Relaxed point defects in Ga2SiS (I-42d)

Each is one defect in a periodic cell, named by the atoms that it adds and removes. Nearby atoms may have rearranged, and its site needn't be the most stable one. Unless it was free, the lattice is the bulk crystal's, which may come from another functional.

Ga in place of one S atom (Ga25S11Si12, charge -1), loosely relaxed in r2SCAN:
48
Lattice="2.7675 -8.3025 -5.6187 2.7675 8.3025 -5.6187 8.3025 -2.7675 5.6187" pbc="T T T"
Si 5.485 -2.815 -8.515
Ga 6.705 -1.275 -7.198
Ga 4.347 1.212 -7.19
Ga 4.127 -4.085 -7.032
S 5.552 -5.532 -5.674
Si 8.125 -2.609 -5.654
Si 13.811 -2.75 -5.592
S 11.04 -0.007 -5.64
Si 2.977 2.611 -5.63
S 5.55 5.532 -5.585
Si 8.341 2.782 -5.539
Ga 5.539 0.001 -5.308
Ga 4.102 -6.855 -4.262
Ga 12.449 -4.173 -4.261
Ga 6.961 -4.123 -4.225
Ga 4.118 -1.514 -4.178
Ga 9.548 -1.324 -4.233
Ga 4.144 4.107 -4.214
Ga 6.977 1.474 -4.13
S 5.529 -8.255 -2.874
S 10.997 -2.786 -2.907
Si 2.771 -5.497 -2.847
Si 8.304 -5.53 -2.836
Si 2.768 -0.112 -2.79
Si 8.326 0.059 -2.765
S 11.08 2.77 -2.784
S 5.518 -2.847 -2.733
S 5.557 2.85 -2.721
Ga 4.153 1.298 -1.453
Ga 9.701 -9.731 -1.418
Ga 6.896 -6.827 -1.404
Ga 9.69 -4.213 -1.411
Ga 6.929 -1.328 -1.425
Ga 9.805 1.235 -1.372
Ga 6.856 4.332 -1.378
Ga 4.159 -4.273 -1.343
Ga 1.364 -1.319 -1.341
Si 11.033 -5.56 0.01
S 8.336 -2.749 -0.002
Si 5.542 0.002 -0.031
S 8.285 2.765 -0.037
Ga 9.698 -6.921 1.376
Ga 6.89 -4.113 1.413
Ga 4.225 -1.357 1.395
Ga 9.834 -1.446 1.405
Ga 6.865 1.378 1.382
Si 5.536 -2.736 2.815
S 8.34 -0.02 2.754

Ga in place of one S atom (Ga25S11Si12, charge -3), relaxed in r2SCAN:
48
Lattice="2.7675 -8.3025 -5.6187 2.7675 8.3025 -5.6187 8.3025 -2.7675 5.6187" pbc="T T T"
Si 5.582 -2.791 -8.413
Si 5.442 2.76 -8.412
Ga 4.132 -4.062 -7.022
Ga 6.885 -1.386 -6.984
Ga 4.136 1.319 -7.009
Si 8.278 -2.802 -5.692
Ga 5.524 -0.009 -5.654
S 5.505 -5.57 -5.636
Si 13.793 -2.786 -5.577
S 11.035 -0.041 -5.648
Si 8.303 2.741 -5.564
S 5.53 5.523 -5.617
Ga 4.174 -1.389 -4.285
Ga 9.526 -1.404 -4.254
Ga 6.853 1.357 -4.261
Ga 4.05 -6.914 -4.179
Ga 6.971 -4.166 -4.247
Ga 4.042 4.107 -4.233
Ga 12.491 -4.175 -4.141
S 5.564 -8.323 -2.876
S 10.977 -2.769 -2.881
Si 8.296 0.072 -2.859
Si 8.271 -5.567 -2.825
S 5.522 -2.845 -2.791
Si 2.75 -0.092 -2.847
S 5.52 2.807 -2.771
Si 8.3 5.504 -2.832
Ga 9.689 -4.231 -1.455
Ga 6.933 -1.322 -1.496
Ga 4.127 1.293 -1.467
Ga 9.668 -9.777 -1.41
Ga 6.879 -6.876 -1.408
Ga 4.154 -4.29 -1.4
Ga 1.349 -1.308 -1.38
Ga 9.679 1.311 -1.397
Ga 6.924 4.183 -1.382
Si 5.538 -0.026 -0.063
Si 11.089 -0.003 -0.088
Si 11.029 -5.525 0.004
S 8.325 -2.755 -0.048
S 8.3 2.739 0.031
Ga 6.883 -4.13 1.343
Ga 9.74 -6.927 1.355
Ga 4.224 -1.389 1.374
Ga 9.807 -1.387 1.367
Ga 6.83 1.35 1.389
S 8.286 -5.524 2.795
S 8.289 -0.03 2.793

Ga in place of one S atom (Ga25S11Si12, charge +2, atomic moments summing to 0.5 μB), relaxed in r2SCAN:
48
Lattice="2.7675 -8.3025 -5.6187 2.7675 8.3025 -5.6187 8.3025 -2.7675 5.6187" pbc="T T T"
Si 5.475 -2.819 -8.576
Ga 6.945 -1.479 -7.325
Ga 4.072 1.419 -7.319
Ga 4.185 -4.083 -7.041
Si 8.197 -2.658 -5.658
S 5.565 -5.489 -5.621
Si 2.854 -2.677 -5.641
Ga 5.441 -0.023 -5.628
Si 2.81 2.612 -5.636
Si 8.205 2.633 -5.594
S 5.521 5.477 -5.629
Ga 4.122 -6.9 -4.308
Ga 12.463 -4.166 -4.328
Ga 9.616 -1.301 -4.322
Ga 4.107 4.061 -4.277
Ga 6.984 -4.102 -4.198
Ga 4.074 -1.462 -3.952
Ga 6.972 1.394 -3.965
S 10.982 -2.77 -2.971
S 5.551 -8.287 -2.917
Si 2.79 -5.524 -2.912
Si 8.3 -5.516 -2.803
Si 8.31 -0.106 -2.756
S 11.051 2.715 -2.809
Si 8.268 5.538 -2.824
S 5.518 -2.847 -2.695
Si 2.72 0.017 -2.713
S 5.485 2.783 -2.742
Ga 9.71 -9.739 -1.478
Ga 6.896 -6.869 -1.426
Ga 4.097 -4.298 -1.364
Ga 9.687 -4.183 -1.411
Ga 1.35 -1.426 -1.378
Ga 9.681 1.286 -1.401
Ga 6.875 4.252 -1.412
Ga 6.928 -1.406 -1.334
Ga 4.136 1.332 -1.334
S 8.339 -8.285 -0.06
S 8.258 2.753 -0.053
Si 5.555 -0.01 -0.007
S 8.269 -2.843 0.058
Ga 9.748 -6.873 1.344
Ga 6.782 -4.229 1.438
Ga 9.711 -1.451 1.421
Ga 4.211 -1.403 1.352
Ga 6.843 1.387 1.414
S 8.327 0.02 2.786
Si 8.301 -2.752 5.568

Ga in place of one S atom (Ga25S11Si12, charge -2, atomic moments summing to 0.6 μB), relaxed in r2SCAN:
48
Lattice="2.7675 -8.3025 -5.6187 2.7675 8.3025 -5.6187 8.3025 -2.7675 5.6187" pbc="T T T"
Si 5.539 -2.795 -8.452
Si 5.501 2.795 -8.433
Ga 6.83 -1.36 -7.074
Ga 4.225 1.315 -7.083
Ga 4.132 -4.069 -7.017
Si 8.238 -2.717 -5.66
Si 2.863 2.716 -5.656
S 5.537 -5.544 -5.642
Si 13.809 -2.758 -5.58
S 11.042 -0.016 -5.631
S 5.548 5.537 -5.592
Ga 5.534 -0.001 -5.511
Si 8.321 2.77 -5.543
Ga 4.081 -6.88 -4.21
Ga 12.485 -4.16 -4.19
Ga 6.986 -4.144 -4.226
Ga 4.159 -1.436 -4.229
Ga 9.549 -1.36 -4.225
Ga 6.91 1.41 -4.201
Ga 4.098 4.119 -4.218
S 5.555 -8.287 -2.864
S 11.001 -2.766 -2.877
Si 8.3 -5.547 -2.815
S 5.531 -2.835 -2.768
Si 2.766 -0.098 -2.811
Si 8.318 0.08 -2.808
S 5.546 2.834 -2.747
Ga 6.938 -1.316 -1.462
Ga 4.147 1.304 -1.455
Ga 9.689 -9.741 -1.405
Ga 6.891 -6.843 -1.393
Ga 4.166 -4.264 -1.37
Ga 9.699 -4.213 -1.421
Ga 1.359 -1.309 -1.356
Ga 9.738 1.295 -1.373
Ga 6.909 4.256 -1.377
Si 11.041 -5.532 0.017
S 8.338 -2.738 -0.02
Si 5.547 -0.006 -0.044
S 8.304 2.765 0.002
Ga 9.728 -6.914 1.37
Ga 6.897 -4.115 1.377
Ga 4.237 -1.367 1.395
Ga 9.827 -1.407 1.4
Ga 6.853 1.371 1.388
S 8.303 -5.523 2.817
Si 5.55 -2.763 2.806
S 8.318 -0.016 2.782

Ga in place of one Si atom (Ga65S32Si31, charge -1), relaxed in r2SCAN:
128
Lattice="11.0701 11.0701 0 -11.0701 11.0701 0 0 11.0701 11.2375" pbc="T T T"
S -2.767 8.297 0
Si -5.544 11.072 0.001
Si 5.546 11.07 -0.001
S 2.771 13.833 0.001
S 8.282 13.849 0.001
Si -5.533 16.607 0.002
S 2.797 19.347 0.008
Ga -1.319 4.129 1.401
Ga -4.209 6.91 1.406
Ga 1.323 6.912 1.402
Ga -6.857 9.68 1.411
Ga -1.32 9.682 1.405
Ga 4.222 9.685 1.403
Ga -9.718 12.427 1.4
Ga -4.217 12.456 1.403
Ga 1.323 12.454 1.405
Ga 6.868 12.453 1.41
Ga -6.855 15.221 1.393
Ga -1.317 15.227 1.401
Ga 4.216 15.226 1.406
Ga -4.21 17.99 1.393
Ga 1.323 18.005 1.405
Ga -1.33 20.783 1.382
Si -5.527 8.3 2.808
Si 0.004 8.301 2.812
S -2.769 11.063 2.806
S 2.768 11.064 2.806
Si -11.045 13.832 2.803
Si -5.539 13.842 2.811
Si 0.001 13.842 2.811
Si 5.534 13.838 2.806
S -8.3 16.598 2.807
S -2.767 16.603 2.805
S 2.765 16.599 2.81
S 8.309 16.594 2.808
Si -5.526 19.373 2.811
Si -0.019 19.383 2.8
S -2.787 22.139 2.834
S 2.8 22.124 2.846
Ga -1.385 6.978 4.216
Ga -4.15 9.621 4.214
Ga 1.387 9.624 4.218
Ga -6.915 12.506 4.218
Ga -1.384 12.517 4.216
Ga 4.155 12.517 4.214
Ga -9.696 15.16 4.213
Ga -4.148 15.161 4.209
Ga 1.386 15.162 4.219
Ga 6.92 15.158 4.211
Ga 4.152 18.05 4.212
Ga -6.919 18.054 4.21
Ga -1.369 18.054 4.21
Ga -4.148 20.713 4.213
Ga 1.381 20.689 4.205
Ga -1.378 23.589 4.2
Si -2.767 8.305 5.62
S 0.001 11.064 5.615
Si -8.298 13.842 5.615
Si -2.769 13.844 5.621
Si 2.767 13.831 5.621
Si 8.308 13.836 5.613
S -5.532 16.6 5.618
S 0.006 16.6 5.624
S 5.536 16.597 5.617
Si -8.3 19.371 5.625
Si -2.769 19.373 5.609
Si 2.764 19.373 5.616
S -5.532 22.136 5.614
S 0.004 22.134 5.621
S 5.536 22.129 5.613
S 0 27.672 5.621
Ga -1.452 9.689 7.032
Ga -4.09 12.446 7.02
Ga 1.449 12.449 7.034
Ga -6.981 15.222 7.027
Ga -1.432 15.224 7.018
Ga 4.088 15.219 7.023
Ga -9.636 17.987 7.021
Ga -4.087 17.993 7.024
Ga 1.451 17.986 7.022
Ga 6.982 17.986 7.022
Ga -6.985 20.773 7.025
Ga -1.446 20.754 7.018
Ga 4.092 20.754 7.018
Ga -4.09 23.524 7.016
Ga 1.45 23.523 7.018
Ga -1.448 26.292 7.018
Si -2.764 11.094 8.428
S -5.535 13.835 8.427
S 0.004 13.861 8.395
Si -8.298 16.614 8.427
Si -2.77 16.603 8.424
Si 2.772 16.61 8.431
S 11.062 19.343 8.393
S -5.539 19.369 8.426
S 0 19.365 8.427
S 5.537 19.37 8.423
Si -8.314 22.121 8.439
Si -2.769 22.14 8.426
Si 2.772 22.142 8.427
S -5.539 24.896 8.423
S 0 24.903 8.424
Si -2.768 27.67 8.429
Ga -1.359 12.409 9.837
Ga -4.149 15.282 9.84
Ga 1.387 15.279 9.826
Ga -6.916 17.93 9.842
Ga -1.385 17.922 9.832
Ga 4.16 17.929 9.83
Ga -9.711 20.797 9.848
Ga -4.157 20.82 9.833
Ga 1.386 20.817 9.83
Ga 6.939 20.819 9.83
Ga -6.939 23.462 9.833
Ga -1.384 23.464 9.83
Ga 4.158 23.461 9.835
Ga -4.159 26.351 9.827
Ga 1.386 26.358 9.831
Ga -1.385 29.003 9.823
Ga 0.009 11.084 11.235
S 2.788 13.859 11.233
Si -5.532 16.605 11.233
Si 0 16.598 11.236
S 2.771 19.366 11.236
Si 0 22.14 11.236
S -2.766 24.904 11.235
Si 0.002 27.685 11.234
S -2.782 30.414 11.227
